Relaxed point defects in OCs2 (P-3m1)

Each is one defect in a periodic cell, named by the atoms that it adds and removes. Nearby atoms may have rearranged, and its site needn't be the most stable one. Unless it was free, the lattice is the bulk crystal's, which may come from another functional.

One O vacancy (Cs36O17, charge +2), relaxed in r2SCAN+rVV10:
53
Lattice="12.3164 0 0 6.1582 10.6663 0 0 0 13.3231" pbc="T T T"
O 12.316 7.109 0.036
Cs 10.25 5.908 1.5
Cs 14.385 5.915 1.504
Cs 12.309 9.495 1.502
Cs 4.139 2.384 1.585
Cs 8.186 2.382 1.586
Cs 12.328 2.535 1.611
Cs 6.16 5.891 1.582
Cs 8.365 9.384 1.609
Cs 16.256 9.389 1.61
Cs 2.054 1.187 5.143
Cs 6.162 1.184 5.131
Cs 10.269 1.188 5.142
Cs 4.104 4.745 5.131
Cs 8.219 4.745 5.133
Cs 12.319 4.75 5.143
Cs 6.163 8.3 5.143
Cs 10.274 8.295 5.142
Cs 14.365 8.295 5.143
O 0 0 6.656
O 4.105 0 6.656
O 8.213 0 6.657
O 2.052 3.554 6.658
O 6.159 3.557 6.656
O 10.264 3.554 6.657
O 4.107 7.111 6.655
O 8.211 7.113 6.656
O 12.316 7.11 6.653
Cs 4.11 2.372 8.168
Cs 8.201 2.372 8.168
Cs 12.312 2.365 8.171
Cs 6.156 5.916 8.169
Cs 10.257 5.921 8.18
Cs 14.37 5.921 8.179
Cs 8.205 9.479 8.171
Cs 12.314 9.482 8.18
Cs 16.422 9.478 8.17
Cs 2.216 1.284 11.698
Cs 10.108 1.263 11.691
Cs 12.323 4.768 11.721
Cs 6.165 8.123 11.693
Cs 10.294 8.282 11.72
Cs 14.342 8.276 11.718
Cs 6.158 1.168 11.807
Cs 8.232 4.745 11.802
Cs 4.1 4.754 11.808
O 1.99 3.44 13.319
O 10.347 3.417 13.313
O 6.165 3.553 13.273
O 4.182 7.238 13.313
O 8.144 7.225 13.309
O 10.115 10.665 13.316
O 14.501 10.663 13.312

One interstitial O atom (Cs36O19, charge -2), loosely relaxed in r2SCAN+rVV10:
55
Lattice="12.3164 0 0 6.1582 10.6663 0 0 0 13.3231" pbc="T T T"
O 6.163 3.554 0.014
O 12.323 7.116 0.002
Cs 12.323 2.244 1.508
Cs 4.104 2.369 1.537
Cs 8.218 2.366 1.541
Cs 6.161 5.927 1.538
Cs 10.227 5.904 1.527
Cs 14.413 5.901 1.525
Cs 8.105 9.549 1.511
Cs 12.321 9.531 1.528
Cs 16.536 9.545 1.509
O 0.002 0.001 3.33
Cs 6.161 1.137 5.134
Cs 10.375 1.12 5.149
Cs 12.321 4.74 5.122
Cs 4.067 4.765 5.131
Cs 8.256 4.766 5.131
Cs 10.265 8.3 5.123
Cs 14.374 8.3 5.122
Cs 6.162 8.421 5.149
Cs 1.945 1.122 5.15
O 12.319 7.112 6.638
O 6.159 3.555 6.658
O 10.289 3.677 6.702
O 14.349 3.677 6.709
O 8.328 7.069 6.708
O 16.306 7.068 6.708
O 10.358 10.585 6.714
O 14.274 10.584 6.716
O 0 -0.001 7.075
Cs 4.052 2.34 8.127
Cs 8.257 2.344 8.128
Cs 6.157 5.967 8.133
Cs 12.31 2.467 8.268
Cs 10.315 5.951 8.252
Cs 14.311 5.951 8.257
Cs 8.29 9.423 8.273
Cs 12.312 9.415 8.264
Cs 16.337 9.426 8.28
Cs 2.141 1.238 11.699
Cs 6.166 1.247 11.713
Cs 10.194 1.242 11.703
Cs 4.166 4.716 11.712
Cs 8.17 4.713 11.712
Cs 6.17 8.202 11.703
Cs 12.325 4.704 11.842
Cs 10.229 8.326 11.846
Cs 14.429 8.327 11.849
O 6.162 10.665 12.908
O 4.203 0.084 13.269
O 8.123 0.084 13.266
O 2.174 3.599 13.264
O 10.154 3.599 13.272
O 4.134 6.988 13.269
O 8.193 6.989 13.269

One interstitial O atom (Cs36O19, charge -1, atomic moments summing to 0.9 μB), relaxed in r2SCAN+rVV10:
55
Lattice="12.3164 0 0 6.1582 10.6663 0 0 0 13.3231" pbc="T T T"
O 6.163 3.558 0.019
O 12.319 7.108 0.009
Cs 12.332 2.311 1.446
Cs 8.167 9.526 1.446
Cs 4.095 2.368 1.528
Cs 8.228 2.373 1.522
Cs 6.166 5.942 1.53
Cs 10.233 5.912 1.516
Cs 14.399 5.924 1.52
Cs 12.328 9.502 1.529
Cs 16.615 9.594 1.491
O 0.002 0 3.328
Cs 6.153 1.166 5.127
Cs 4.081 4.743 5.137
Cs 12.316 4.723 5.126
Cs 8.249 4.757 5.14
Cs 10.254 8.295 5.132
Cs 14.386 8.299 5.128
Cs 1.865 1.073 5.165
Cs 10.313 1.139 5.212
Cs 6.149 8.356 5.212
O 6.162 3.56 6.646
O 12.318 7.109 6.633
O 10.274 3.633 6.713
O 14.368 3.566 6.672
O 8.286 7.071 6.714
O 16.346 7.058 6.716
O 14.282 10.619 6.712
O 10.28 10.658 6.666
O 6.155 10.645 7.061
Cs 4.099 2.362 8.152
Cs 8.205 2.368 8.182
Cs 6.16 5.91 8.177
Cs 10.302 5.942 8.249
Cs 14.321 5.915 8.217
Cs 12.29 9.441 8.222
Cs 12.314 2.431 8.283
Cs 8.281 9.428 8.282
Cs 16.342 9.426 8.288
Cs 2.139 1.241 11.689
Cs 10.201 1.239 11.696
Cs 8.181 4.725 11.728
Cs 6.168 8.235 11.694
Cs 6.191 1.225 11.755
Cs 4.16 4.752 11.757
Cs 12.322 4.757 11.801
Cs 10.275 8.301 11.797
Cs 14.382 8.305 11.826
O 12.327 0.022 12.918
O 4.198 0.049 13.269
O 8.202 0.01 13.312
O 2.136 3.61 13.262
O 10.196 3.596 13.265
O 8.208 7.034 13.265
O 4.112 7.099 13.307

One interstitial Cs atom (Cs37O18, charge +1), relaxed in r2SCAN+rVV10:
55
Lattice="12.3164 0 0 6.1582 10.6663 0 0 0 13.3231" pbc="T T T"
O 6.163 3.552 0.091
O 0.015 0.006 0.501
Cs 12.321 2.808 1.396
Cs 10.238 5.908 1.442
Cs 14.409 5.902 1.441
Cs 8.593 9.259 1.396
Cs 16.044 9.255 1.396
Cs 12.319 9.525 1.443
Cs 4.069 2.347 1.467
Cs 8.254 2.349 1.47
Cs 6.165 5.963 1.467
Cs 0 0 3.332
Cs 6.161 1.14 5.216
Cs 12.318 4.7 5.187
Cs 4.073 4.761 5.214
Cs 8.245 4.759 5.215
Cs 10.231 8.314 5.188
Cs 14.416 8.319 5.19
Cs 2.44 1.406 5.259
Cs 9.884 1.408 5.261
Cs 6.163 7.852 5.26
O 18.464 10.657 6.152
O 12.323 7.112 6.564
O 6.156 3.551 6.676
O 4.142 0.009 6.843
O 8.175 0.013 6.846
O 2.081 3.577 6.84
O 10.237 3.584 6.846
O 4.103 7.066 6.846
O 8.223 7.068 6.846
Cs 12.315 2.239 8.127
Cs 8.101 9.539 8.127
Cs 16.527 9.538 8.13
Cs 10.318 5.954 8.28
Cs 14.316 5.95 8.276
Cs 12.315 9.416 8.278
Cs 4.176 2.408 8.37
Cs 8.137 2.41 8.371
Cs 6.159 5.836 8.372
Cs 12.323 4.829 11.609
Cs 10.345 8.257 11.613
Cs 14.305 8.256 11.61
Cs 6.169 1.247 11.704
Cs 4.169 4.712 11.702
Cs 8.167 4.71 11.702
Cs 1.957 1.126 11.849
Cs 10.381 1.125 11.853
Cs 6.167 8.424 11.851
O 10.261 3.598 13.138
O 14.38 3.598 13.131
O 8.246 7.082 13.134
O 16.402 7.084 13.137
O 10.308 10.655 13.138
O 14.341 10.656 13.14
O 12.327 7.115 13.304

O in place of one Cs atom (Cs35O19, charge -1), loosely relaxed in r2SCAN+rVV10:
54
Lattice="12.3164 0 0 6.1582 10.6663 0 0 0 13.3231" pbc="T T T"
O 4.125 0.058 0.04
O 4.147 7.146 0.024
O 8.178 7.137 0.007
O 12.32 7.213 0.019
O 8.214 0.062 0.066
O 6.149 3.598 0.089
O 12.352 0.742 0.674
Cs 10.243 5.948 1.542
Cs 14.389 5.948 1.54
Cs 3.996 2.476 1.568
Cs 8.292 2.48 1.584
Cs 6.161 5.961 1.568
Cs 8.197 9.538 1.564
Cs 12.32 9.55 1.582
Cs 16.471 9.554 1.574
Cs 2.039 1.204 5.098
Cs 6.163 1.194 5.127
Cs 10.288 1.208 5.1
Cs 12.321 4.746 5.106
Cs 4.101 4.752 5.133
Cs 8.228 4.752 5.138
Cs 6.166 8.322 5.134
Cs 10.276 8.319 5.138
Cs 14.368 8.318 5.133
O 4.111 0.014 6.68
O 8.212 0.014 6.68
O 12.319 0.019 6.681
O 6.161 3.557 6.662
O 10.273 3.568 6.682
O 14.366 3.567 6.676
O 8.224 7.132 6.666
O 12.32 7.133 6.681
O 16.414 7.133 6.665
Cs 4.098 2.374 8.219
Cs 8.217 2.375 8.22
Cs 12.318 2.383 8.233
Cs 6.157 5.93 8.17
Cs 10.273 5.938 8.225
Cs 14.36 5.937 8.224
Cs 8.214 9.503 8.225
Cs 12.316 9.495 8.233
Cs 16.42 9.502 8.227
Cs 4.216 4.825 11.714
Cs 8.113 4.818 11.723
Cs 6.161 8.066 11.67
Cs 10.241 8.353 11.833
Cs 6.177 1.273 11.875
Cs 12.312 4.738 11.931
Cs 14.416 8.367 11.854
Cs 1.998 1.361 11.968
Cs 10.355 1.371 12
O 6.181 10.245 13.031
O 2.314 3.835 13.197
O 9.991 3.824 13.223

O in place of one Cs atom (Cs35O19, charge -3), relaxed in r2SCAN+rVV10:
54
Lattice="12.3164 0 0 6.1582 10.6663 0 0 0 13.3231" pbc="T T T"
O 6.167 3.783 0.042
Cs 8.002 9.872 1.335
Cs 16.654 9.88 1.33
Cs 4.049 2.587 1.49
Cs 8.286 2.586 1.482
Cs 10.253 6.073 1.503
Cs 14.402 6.074 1.508
Cs 12.332 9.777 1.459
Cs 6.17 6.207 1.556
O 6.167 10.272 3.465
Cs 12.315 4.623 5.045
Cs 1.893 0.961 5.056
Cs 6.155 1.041 5.111
Cs 10.429 0.955 5.055
Cs 4.043 4.684 5.123
Cs 8.269 4.68 5.12
Cs 10.231 8.211 5.113
Cs 14.396 8.209 5.111
Cs 6.155 8.217 5.211
O 6.155 3.455 6.617
O 12.313 7.031 6.594
O 10.291 3.565 6.658
O 14.339 3.569 6.662
O 10.36 10.508 6.714
O 14.272 10.506 6.701
O 8.371 6.943 6.78
O 16.252 6.948 6.78
O 6.161 10.575 7.094
Cs 8.263 2.248 8.107
Cs 4.037 2.251 8.113
Cs 12.308 2.353 8.249
Cs 6.148 5.822 8.151
Cs 10.358 5.825 8.263
Cs 14.262 5.83 8.265
Cs 12.316 9.319 8.252
Cs 8.282 9.355 8.292
Cs 16.339 9.362 8.29
Cs 6.166 1.52 11.649
Cs 6.18 8.222 11.557
Cs 2.09 1.508 11.692
Cs 10.256 1.52 11.687
Cs 4.21 4.955 11.68
Cs 8.131 4.955 11.678
Cs 10.234 8.518 11.815
Cs 14.444 8.52 11.816
Cs 12.334 4.851 11.893
O 6.159 10.641 12.515
O 4.251 0.303 13.174
O 8.082 0.306 13.157
O 2.281 3.897 13.179
O 10.059 3.9 13.172
O 8.222 7.215 13.277
O 16.439 7.213 13.284
O 12.333 7.341 13.305

O in place of one Cs atom (Cs35O19, charge -2, atomic moments summing to 0.9 μB), relaxed in r2SCAN+rVV10:
54
Lattice="12.3164 0 0 6.1582 10.6663 0 0 0 13.3231" pbc="T T T"
O 6.169 3.783 0.051
Cs 8.033 9.899 1.273
Cs 16.609 9.88 1.26
Cs 4.058 2.608 1.496
Cs 8.279 2.601 1.49
Cs 10.256 6.07 1.503
Cs 14.397 6.067 1.503
Cs 12.33 9.734 1.474
Cs 6.168 6.226 1.553
O 6.183 10.18 3.379
Cs 1.966 1.02 5.125
Cs 10.376 1.008 5.118
Cs 6.159 1.061 5.094
Cs 12.316 4.63 5.053
Cs 4.063 4.675 5.121
Cs 8.251 4.668 5.117
Cs 10.235 8.2 5.108
Cs 14.394 8.196 5.108
Cs 6.161 8.197 5.307
O 2.039 3.522 6.646
O 6.156 3.453 6.613
O 10.273 3.508 6.64
O 12.313 7.026 6.602
O 10.322 10.536 6.67
O 14.316 10.541 6.655
O 8.316 6.951 6.763
O 16.308 6.956 6.765
O 6.163 10.577 7.007
Cs 4.076 2.263 8.136
Cs 8.228 2.259 8.134
Cs 12.311 2.345 8.243
Cs 6.15 5.781 8.191
Cs 10.334 5.812 8.232
Cs 14.285 5.817 8.238
Cs 12.317 9.344 8.203
Cs 8.29 9.366 8.282
Cs 16.335 9.371 8.28
Cs 6.18 8.241 11.571
Cs 2.08 1.531 11.703
Cs 6.16 1.496 11.7
Cs 10.255 1.539 11.701
Cs 4.213 4.973 11.701
Cs 8.129 4.976 11.703
Cs 10.262 8.481 11.797
Cs 14.406 8.484 11.794
Cs 12.333 4.847 11.911
O 6.158 10.659 12.571
O 4.207 0.259 13.199
O 8.106 0.267 13.179
O 2.288 3.889 13.185
O 10.051 3.895 13.178
O 8.227 7.278 13.296
O 12.331 7.331 13.319
O 16.43 7.262 13.291

Cs in place of one O atom (Cs37O17, charge +1), relaxed in r2SCAN+rVV10:
54
Lattice="12.3164 0 0 6.1582 10.6663 0 0 0 13.3231" pbc="T T T"
Cs 12.315 0.02 -0.001
O 4.21 7.292 0.001
O 12.317 7.11 0.13
Cs 10.21 5.895 1.472
Cs 14.414 5.898 1.465
Cs 12.314 9.532 1.466
Cs 4.063 2.344 1.564
Cs 8.247 2.349 1.57
Cs 6.159 5.964 1.571
Cs 12.318 2.982 1.883
Cs 8.732 9.18 1.882
Cs 15.9 9.181 1.895
Cs 6.163 1.127 5.042
Cs 4.056 4.777 5.042
Cs 8.265 4.774 5.043
Cs 2.042 1.169 5.129
Cs 10.283 1.175 5.129
Cs 6.162 8.311 5.139
Cs 12.318 4.808 5.238
Cs 10.326 8.26 5.24
Cs 14.315 8.259 5.248
O 6.159 3.56 6.447
O 2.07 3.588 6.647
O 0 -0.001 6.656
O 8.175 0.003 6.655
O 10.242 3.587 6.651
O 4.088 7.08 6.67
O 8.234 7.081 6.664
O 10.3 10.664 6.657
O 12.315 7.109 6.864
Cs 4.161 2.408 8.064
Cs 8.148 2.408 8.071
Cs 6.157 5.861 8.078
Cs 12.313 2.355 8.175
Cs 8.194 9.492 8.184
Cs 16.432 9.498 8.185
Cs 10.21 5.894 8.271
Cs 14.417 5.891 8.272
Cs 12.312 9.54 8.27
Cs 2.578 1.484 11.413
Cs 9.736 1.488 11.423
Cs 6.158 7.701 11.439
Cs 12.316 4.697 11.744
Cs 10.231 8.315 11.741
Cs 14.41 8.32 11.748
Cs 6.161 1.134 11.848
Cs 4.065 4.769 11.848
Cs 8.261 4.771 11.84
O 6.158 3.555 13.189
O 8.42 0.001 13.32
O 1.945 3.368 13.312
O 10.369 3.37 13.318
O 8.111 7.287 13.317
O 10.057 10.663 13.312

Cs in place of one O atom (Cs37O17, charge +3), relaxed in r2SCAN+rVV10:
54
Lattice="12.3164 0 0 6.1582 10.6663 0 0 0 13.3231" pbc="T T T"
O 12.323 7.105 0.195
Cs 10.196 5.89 1.482
Cs 14.446 5.888 1.474
Cs 12.314 9.555 1.477
Cs 4.096 2.359 1.57
Cs 8.222 2.36 1.564
Cs 6.16 5.925 1.574
Cs 12.321 2.989 1.906
Cs 8.69 9.193 1.86
Cs 15.931 9.19 1.868
Cs 6.162 1.129 5.056
Cs 2.04 1.182 5.133
Cs 10.281 1.182 5.133
Cs 4.053 4.775 5.059
Cs 8.268 4.775 5.06
Cs 6.161 8.315 5.129
Cs 12.319 4.815 5.246
Cs 10.329 8.266 5.23
Cs 14.308 8.264 5.232
O 6.157 3.562 6.443
O 0 -0.001 6.66
O 4.096 0.002 6.654
O 8.221 0.001 6.656
O 2.047 3.546 6.665
O 10.269 3.545 6.664
O 4.11 7.12 6.654
O 8.207 7.121 6.655
O 12.315 7.115 6.861
Cs 4.17 2.406 8.076
Cs 8.139 2.406 8.074
Cs 6.155 5.859 8.08
Cs 12.315 2.351 8.188
Cs 8.197 9.483 8.18
Cs 16.432 9.483 8.181
Cs 10.21 5.896 8.254
Cs 14.416 5.897 8.254
Cs 12.313 9.539 8.252
Cs 2.575 1.474 11.426
Cs 9.732 1.48 11.416
Cs 6.164 7.746 11.458
Cs 10.264 8.292 11.742
Cs 14.376 8.295 11.739
Cs 6.158 1.104 11.839
Cs 12.316 4.717 11.75
Cs 4.046 4.78 11.84
Cs 8.27 4.777 11.834
O 6.154 3.549 13.126
Cs 12.297 0.101 13.317
O 1.892 3.267 13.322
O 10.43 3.262 13.321
O 8.077 7.341 13.318
O 4.251 7.356 13.321
O 9.971 10.66 13.312
O 14.669 10.661 13.31

Cs in place of one O atom (Cs37O17, charge +2, atomic moments summing to 0.2 μB), relaxed in r2SCAN+rVV10:
54
Lattice="12.3164 0 0 6.1582 10.6663 0 0 0 13.3231" pbc="T T T"
O 1.929 3.321 0.001
O 10.399 3.312 0
O 12.322 7.101 0.177
Cs 10.199 5.893 1.49
Cs 14.436 5.894 1.485
Cs 12.312 9.537 1.488
Cs 4.088 2.349 1.56
Cs 8.234 2.349 1.557
Cs 6.16 5.926 1.566
Cs 12.324 3 1.912
Cs 8.691 9.192 1.854
Cs 15.927 9.187 1.867
Cs 6.162 1.132 5.05
Cs 2.04 1.179 5.128
Cs 10.282 1.182 5.129
Cs 4.055 4.777 5.052
Cs 8.267 4.776 5.052
Cs 6.16 8.316 5.127
Cs 10.325 8.268 5.231
Cs 14.311 8.266 5.236
Cs 12.318 4.817 5.251
O 6.157 3.565 6.447
O 0 -0.001 6.659
O 4.123 0.002 6.653
O 8.193 0.001 6.654
O 2.062 3.573 6.661
O 10.252 3.573 6.662
O 8.222 7.098 6.655
O 16.413 7.098 6.658
O 12.314 7.119 6.862
Cs 4.166 2.407 8.069
Cs 8.142 2.407 8.068
Cs 6.156 5.865 8.08
Cs 12.313 2.351 8.189
Cs 8.196 9.488 8.185
Cs 16.432 9.489 8.186
Cs 10.208 5.898 8.262
Cs 14.417 5.898 8.263
Cs 12.312 9.542 8.26
Cs 2.582 1.474 11.425
Cs 9.723 1.48 11.413
Cs 6.163 7.75 11.465
Cs 10.262 8.292 11.749
Cs 14.382 8.296 11.749
Cs 6.157 1.114 11.827
Cs 12.318 4.701 11.762
Cs 4.058 4.776 11.827
Cs 8.266 4.776 11.823
O 6.157 3.549 13.141
Cs 12.293 0.112 13.32
O 4.218 7.292 13.322
O 8.111 7.28 13.317
O 10.042 10.654 13.31
O 14.599 10.656 13.309
